Relaxed surfaces of GaAs2Sr4KTe3 (P42/m)

Miller indices refer to the conventional cell with roughly a = 10.8 Å, c = 6.6 Å. A slab's termination, or an adsorbate's site, needn't be the most stable one. Unless it was free, the lattice is the bulk crystal's, which may come from another functional.

A (100) slab (8 As, 4 Ga, 4 K, 16 Sr and 12 Te atoms), relaxed in r2SCAN+rVV10:
44
Lattice="6.5905 0 0 0 21.3094 0 0 0 26.2147" pbc="T T F"
K 3.295 20.568 6.862
Te 0 20.859 7.387
Te 3.295 7.23 8.801
Te 3.295 17.702 8.806
Sr 0 18.058 8.915
Sr 0 7.223 9.23
Te 0 14.78 9.654
Te 0 4.118 9.777
Sr 3.295 4.145 10.117
Sr 3.295 14.759 10.131
Sr 0 0.94 10.155
Sr 0 11.931 10.905
As 3.295 1.025 11.339
As 3.295 11.575 11.579
Sr 3.295 18.924 11.741
Sr 3.295 8.265 11.812
As 0 8.97 12.077
As 0 19.68 12.099
Ga 1.64 0.103 12.973
Ga 4.951 0.103 12.973
K 0 5.327 13.107
Te 3.295 5.327 13.107
K 0 15.982 13.107
Te 3.295 15.982 13.107
Ga 1.64 10.552 13.242
Ga 4.951 10.552 13.242
As 0 1.685 14.137
As 0 12.284 14.116
Sr 3.295 2.389 14.403
Sr 3.295 13.04 14.474
As 3.295 20.389 14.635
As 3.295 9.63 14.876
Sr 0 20.033 15.309
Sr 3.295 6.51 16.098
Sr 0 9.715 16.059
Sr 3.295 17.205 16.084
Te 0 6.537 16.438
Te 0 17.184 16.561
Sr 0 3.432 16.984
Sr 0 13.906 17.3
Te 3.295 3.424 17.414
Te 3.295 14.262 17.409
Te 0 11.105 18.828
K 3.295 11.396 19.352

A (100) slab (4 As, 2 Ga, 2 K, 8 Sr and 6 Te atoms), relaxed in r2SCAN+rVV10 with the first 10 atoms held:
22
Lattice="6.5905 0 0 0 10.6547 0 0 0 25.1811" pbc="T T F"
Sr 3.295 8.247 10.83
As 0 8.968 11.143
Ga 1.648 0 12.074
Ga 4.943 0 12.074
K 0 5.327 12.074
Te 3.295 5.327 12.074
As 0 1.686 13.005
Sr 3.295 2.407 13.317
As 3.295 9.723 13.76
Sr 0 9.411 14.481
Te 3.295 7.274 7.782
Sr 0 7.318 8.242
Te 0 4.158 8.534
Sr 3.295 4.198 9.081
Sr 0 1.294 9.782
As 3.295 0.956 10.366
Sr 3.295 6.454 15.151
Te 0 6.338 15.335
Sr 0 3.077 16.176
Te 3.295 3.459 16.309
Te 0 0.102 17.307
K 3.295 0.339 17.799

A (120) slab (12 As, 6 Ga, 6 K, 24 Sr and 18 Te atoms), relaxed in r2SCAN+rVV10 with the first 26 atoms held:
66
Lattice="6.5905 0 0 0 23.8246 0 0 0 29.6612" pbc="T T F"
Sr 3.295 1.597 12.351
K 0 4.765 12.545
Te 3.295 4.765 12.545
Sr 3.295 7.933 12.738
As 0 8.438 13.34
Sr 0 11.719 13.33
As 3.295 11.117 13.835
Te 0 14.857 13.874
Sr 3.295 14.679 14.001
Te 3.295 18.007 14.365
Sr 0 18.133 14.543
Ga 1.648 9.53 14.927
Ga 4.943 9.53 14.927
Te 0 21.442 14.927
K 3.295 21.442 14.927
Sr 0 0.926 15.312
Te 3.295 1.053 15.49
Sr 3.295 4.381 15.854
Te 0 4.203 15.98
As 3.295 7.943 16.019
Sr 0 7.341 16.524
As 0 10.622 16.514
Sr 3.295 11.127 17.116
K 0 14.295 17.31
Te 3.295 14.295 17.31
Sr 3.295 17.463 17.503
Te 3.295 19.12 7.636
K 0 19.171 7.724
Sr 3.295 22.154 8.062
As 0 22.823 8.636
Sr 0 2.244 8.746
Te 0 5.365 8.949
As 3.295 1.604 9.093
Sr 3.295 5.158 9.34
Te 3.295 8.374 9.586
Sr 0 8.654 9.948
K 3.295 11.876 9.867
Te 0 11.87 10.147
Ga 1.649 0.011 10.221
Ga 4.942 0.011 10.221
Sr 0 15.106 10.645
Te 3.295 15.211 10.739
Sr 3.295 18.434 10.824
Te 0 18.456 11.229
As 3.295 22.26 11.298
Sr 0 21.577 11.716
As 0 1.125 11.832
As 0 17.941 18.124
Sr 0 21.291 18.084
Sr 3.295 0.651 18.643
Te 0 0.527 18.8
As 3.295 20.725 18.835
Te 3.295 3.748 19.227
Sr 0 3.917 19.198
Te 0 7.128 19.732
Ga 1.608 19.035 19.708
Ga 4.983 19.035 19.708
K 3.295 7.181 19.76
Sr 0 10.347 19.843
Te 3.295 10.634 20.278
Sr 3.295 13.813 20.494
As 3.295 17.454 20.838
Te 0 13.645 20.952
Sr 0 16.734 21.175
As 0 19.993 21.392
Sr 3.295 20.383 21.907

A (130) slab (16 As, 8 Ga, 8 K, 32 Sr and 24 Te atoms), relaxed in r2SCAN+rVV10:
88
Lattice="6.5905 0 0 0 33.6931 0 0 0 29.0372" pbc="T T F"
K 3.395 21.798 9.003
As 3.733 31.745 9.059
Ga 4.974 33.575 9.068
Te 6.518 15.249 9.203
Sr 3.113 8.297 9.34
Te 0.101 21.852 9.311
As 6.322 1.626 9.424
Te 3.067 5.179 9.385
Te 3.293 18.313 9.373
Te 3.524 25.258 9.387
Te 0.367 28.505 9.396
K 6.356 5.208 9.454
Sr 6.474 12.144 9.452
Sr 0.226 25.132 9.469
Sr 3.675 28.451 9.478
Sr 0.693 31.637 9.6
Sr 2.837 2.07 9.678
Sr 3.214 15.109 9.706
Sr 0.003 18.633 9.702
As 6.431 8.909 9.827
As 3.14 11.553 9.918
Ga 1.479 10.152 11.279
Ga 4.797 10.168 11.261
As 3.146 8.713 12.518
Sr 0.065 22.074 12.475
Sr 3.282 18.372 12.561
Sr 6.47 1.647 12.74
As 6.434 11.5 12.664
Sr 3.44 25.06 12.723
Te 3.516 28.47 12.71
Te 0.247 31.968 12.736
K 3.55 31.965 12.718
Sr 3.23 5.142 12.799
K 6.494 15.291 12.833
Te 0.153 25.286 12.751
Sr 0.219 28.606 12.781
Te 3.189 1.802 12.852
Te 6.537 5.029 12.942
Te 3.197 15.195 12.941
As 0 18.894 13.113
Sr 6.415 8.21 13.158
Sr 3.131 12.067 13.184
As 3.304 21.624 13.215
Ga 1.644 20.208 14.534
Ga 4.946 20.223 14.503
As 3.287 18.808 15.823
As 0 21.538 15.924
Sr 3.46 28.364 15.854
Sr 0.175 32.222 15.879
Te 0.054 1.709 16.096
Te 3.393 25.237 16.097
Sr 3.36 1.596 16.238
Te 3.402 4.937 16.185
K 0.096 25.14 16.205
Sr 0.12 5.092 16.297
K 3.04 8.467 16.32
Te 6.344 8.464 16.301
Sr 6.372 11.826 16.256
Te 3.075 11.962 16.327
Te 6.438 15.146 16.286
Sr 3.15 15.372 16.314
As 0.156 28.932 16.373
Sr 3.309 22.059 16.476
As 3.444 31.719 16.519
Sr 6.525 18.358 16.562
Ga 1.793 30.264 17.776
Ga 5.111 30.279 17.759
As 3.451 28.878 19.119
As 0.159 31.522 19.21
Sr 6.588 21.799 19.336
Sr 3.376 25.323 19.331
Sr 3.754 4.669 19.36
Sr 5.897 8.795 19.437
K 0.234 1.53 19.583
As 0.269 5.112 19.613
Te 6.224 11.927 19.642
Sr 2.916 11.981 19.559
Te 3.067 15.174 19.65
Sr 6.365 15.3 19.568
Sr 0.117 28.288 19.585
Te 3.524 1.56 19.652
Te 6.489 18.58 19.727
Te 3.297 22.118 19.665
Sr 3.478 32.134 19.697
Te 0.073 25.182 19.834
Ga 1.616 6.857 19.969
As 2.858 8.686 19.979
K 3.196 18.633 20.035

A (001) slab (16 As, 8 Ga, 8 K, 32 Sr and 24 Te atoms), relaxed in r2SCAN+rVV10 with the first 42 atoms held:
88
Lattice="10.6547 0 0 0 21.3094 0 0 0 28.7411" pbc="T T F"
Te 5.327 0 12.723
Sr 2.407 1.244 12.723
As 9.723 1.686 12.723
Sr 6.463 3.131 12.723
Te 3.324 4.294 12.723
K 0 5.327 12.723
Te 7.33 6.361 12.723
Sr 4.191 7.523 12.723
As 0.931 8.968 12.723
Sr 8.247 9.411 12.723
Te 5.327 10.655 12.723
Sr 2.407 11.898 12.723
As 9.723 12.341 12.723
Sr 6.463 13.786 12.723
Te 3.324 14.948 12.723
K 0 15.982 12.723
Te 7.33 17.016 12.723
Sr 4.191 18.178 12.723
As 0.931 19.623 12.723
Sr 8.247 20.066 12.723
Ga 0 0 14.371
Ga 0 10.655 14.371
K 5.327 0 16.018
As 1.686 0.931 16.018
Sr 9.411 2.407 16.018
Te 6.361 3.324 16.018
Sr 3.131 4.191 16.018
Te 0 5.327 16.018
Sr 7.523 6.463 16.018
Te 4.294 7.33 16.018
Sr 1.244 8.247 16.018
As 8.968 9.723 16.018
K 5.327 10.655 16.018
As 1.686 11.586 16.018
Sr 9.411 13.062 16.018
Te 6.361 13.979 16.018
Sr 3.131 14.846 16.018
Te 0 15.982 16.018
Sr 7.523 17.118 16.018
Te 4.294 17.985 16.018
Sr 1.244 18.902 16.018
As 8.968 20.378 16.018
Ga 0 0 8.094
K 5.327 0 9.242
Te 0.061 5.425 9.151
Te 10.593 15.885 9.151
Sr 1.243 8.463 9.337
K 5.327 10.655 9.284
Sr 9.412 12.846 9.337
Te 6.351 3.391 9.371
Te 4.313 7.388 9.361
Te 6.342 13.922 9.361
Te 4.303 17.918 9.371
As 1.701 0.973 9.5
Sr 3.204 4.361 9.505
Sr 7.57 6.623 9.52
Sr 3.084 14.686 9.52
Sr 7.45 16.949 9.505
As 8.954 20.336 9.5
As 8.9 9.682 9.627
As 1.755 11.627 9.627
Sr 9.387 2.612 9.69
Sr 1.268 18.698 9.69
Ga 0 0 11.084
Ga 0 10.655 11.078
Ga 0 0 17.674
Ga 0 10.655 17.652
As 9.69 1.748 19.121
Sr 8.138 9.316 19.051
Sr 2.516 11.994 19.051
As 0.965 19.561 19.121
Sr 6.517 3.051 19.216
Sr 4.254 7.404 19.243
As 0.974 8.961 19.243
As 9.681 12.348 19.243
Sr 6.4 13.905 19.243
Sr 4.138 18.259 19.216
Sr 2.286 1.186 19.371
Te 3.362 4.251 19.374
Te 7.341 6.29 19.377
Te 3.314 15.019 19.377
Te 7.293 17.058 19.374
Sr 8.369 20.124 19.371
K 10.637 5.098 19.478
K 0.018 16.211 19.478
Te 5.327 0 19.611
Te 5.327 10.655 19.577
Ga 0 10.655 20.672

A (120) slab (24 As, 12 Ga, 12 K, 48 Sr and 36 Te atoms), relaxed in r2SCAN+rVV10:
132
Lattice="6.5905 0 0 0 47.6492 0 0 0 29.8548" pbc="T T F"
Te 3.295 43.141 7.523
K 0 43.219 7.63
Sr 3.295 22.414 7.985
Sr 3.295 46.157 8.106
As 0 22.822 8.501
Sr 0 26.109 8.701
As 0 46.774 8.7
Sr 0 2.313 8.811
Te 0 29.196 8.799
As 3.295 25.351 9.01
Te 0 5.44 9.078
As 3.295 1.747 9.228
Sr 3.295 29.089 9.261
Te 3.295 32.246 9.414
K 3.295 35.828 9.475
Sr 3.295 5.12 9.575
Te 3.295 8.397 9.733
Sr 0 32.572 9.836
Te 0 35.744 9.92
K 3.295 11.816 10.042
Sr 0 8.623 10.053
Te 0 11.934 10.143
Ga 1.612 23.8 10.17
Ga 4.979 23.8 10.17
Ga 1.65 0.122 10.318
Ga 4.94 0.122 10.318
Te 3.295 39.084 10.476
Sr 0 39.036 10.568
Te 3.295 15.289 10.723
Sr 3.295 42.347 10.695
Sr 0 15.084 10.777
Te 0 18.482 11.132
As 3.295 22.103 11.063
Te 0 42.348 11.063
Sr 3.295 18.379 11.301
As 3.295 46.16 11.329
As 0 24.906 11.75
Sr 0 21.562 11.753
Sr 0 45.462 11.754
As 0 1.208 11.915
Sr 3.295 25.495 12.284
K 0 28.864 12.437
Te 3.295 28.59 12.463
Sr 3.295 1.591 12.589
K 0 4.753 12.623
Sr 3.295 31.846 12.588
Te 3.295 4.765 12.794
Sr 3.295 7.918 12.879
Sr 0 35.544 13.088
As 0 32.241 13.205
Sr 0 11.651 13.309
As 0 8.452 13.478
As 3.295 34.89 13.711
Sr 3.295 38.576 13.716
Te 0 38.645 13.824
As 3.295 11.166 13.973
Sr 3.295 14.52 14.006
Te 0 14.834 14.058
Te 3.295 41.871 14.142
Sr 0 41.965 14.376
Te 3.295 18.008 14.487
Sr 0 18.077 14.517
Ga 1.647 33.342 14.803
Ga 4.944 33.342 14.803
Te 0 21.442 14.927
K 3.295 21.442 14.927
Te 0 45.267 14.927
K 3.295 45.267 14.927
Ga 1.647 9.542 15.051
Ga 4.944 9.542 15.051
Sr 0 24.807 15.338
Te 3.295 24.876 15.368
Sr 0 0.919 15.479
Te 3.295 1.013 15.712
Te 0 28.05 15.796
Sr 3.295 28.364 15.849
As 3.295 31.718 15.881
Te 0 4.239 16.03
Sr 3.295 4.309 16.138
As 3.295 7.994 16.143
As 0 34.432 16.376
Sr 0 31.233 16.546
As 0 10.643 16.65
Sr 0 7.341 16.767
Sr 3.295 34.967 16.976
Te 3.295 38.12 17.06
K 0 38.131 17.232
Sr 3.295 11.038 17.267
Sr 3.295 41.293 17.266
K 0 14.02 17.418
Te 3.295 14.294 17.392
Sr 3.295 17.389 17.571
As 0 41.676 17.939
As 0 17.978 18.105
Sr 0 21.322 18.102
Sr 0 45.071 18.101
As 3.295 44.374 18.526
Sr 3.295 24.505 18.553
Te 0 24.402 18.723
Te 0 0.536 18.792
As 3.295 20.781 18.792
Te 3.295 27.595 19.132
Sr 0 27.801 19.078
Sr 3.295 0.538 19.159
Sr 0 3.848 19.287
Te 3.295 3.8 19.379
Ga 1.65 42.762 19.537
Ga 4.94 42.762 19.537
Ga 1.612 19.084 19.685
Ga 4.979 19.084 19.685
Te 0 30.95 19.712
K 3.295 31.068 19.813
Sr 0 34.262 19.801
Te 0 7.14 19.935
Sr 0 10.313 20.019
Te 3.295 34.487 20.122
Sr 3.295 37.764 20.28
K 3.295 7.057 20.38
Te 3.295 10.638 20.44
Sr 3.295 13.795 20.594
As 3.295 41.137 20.627
As 3.295 17.533 20.845
Te 0 37.444 20.777
Sr 0 40.571 21.043
Te 0 13.688 21.055
Sr 0 16.775 21.154
As 0 43.76 21.155
As 0 20.062 21.354
Sr 3.295 44.377 21.748
Sr 3.295 20.47 21.87
K 0 47.315 22.224
Te 3.295 47.392 22.332
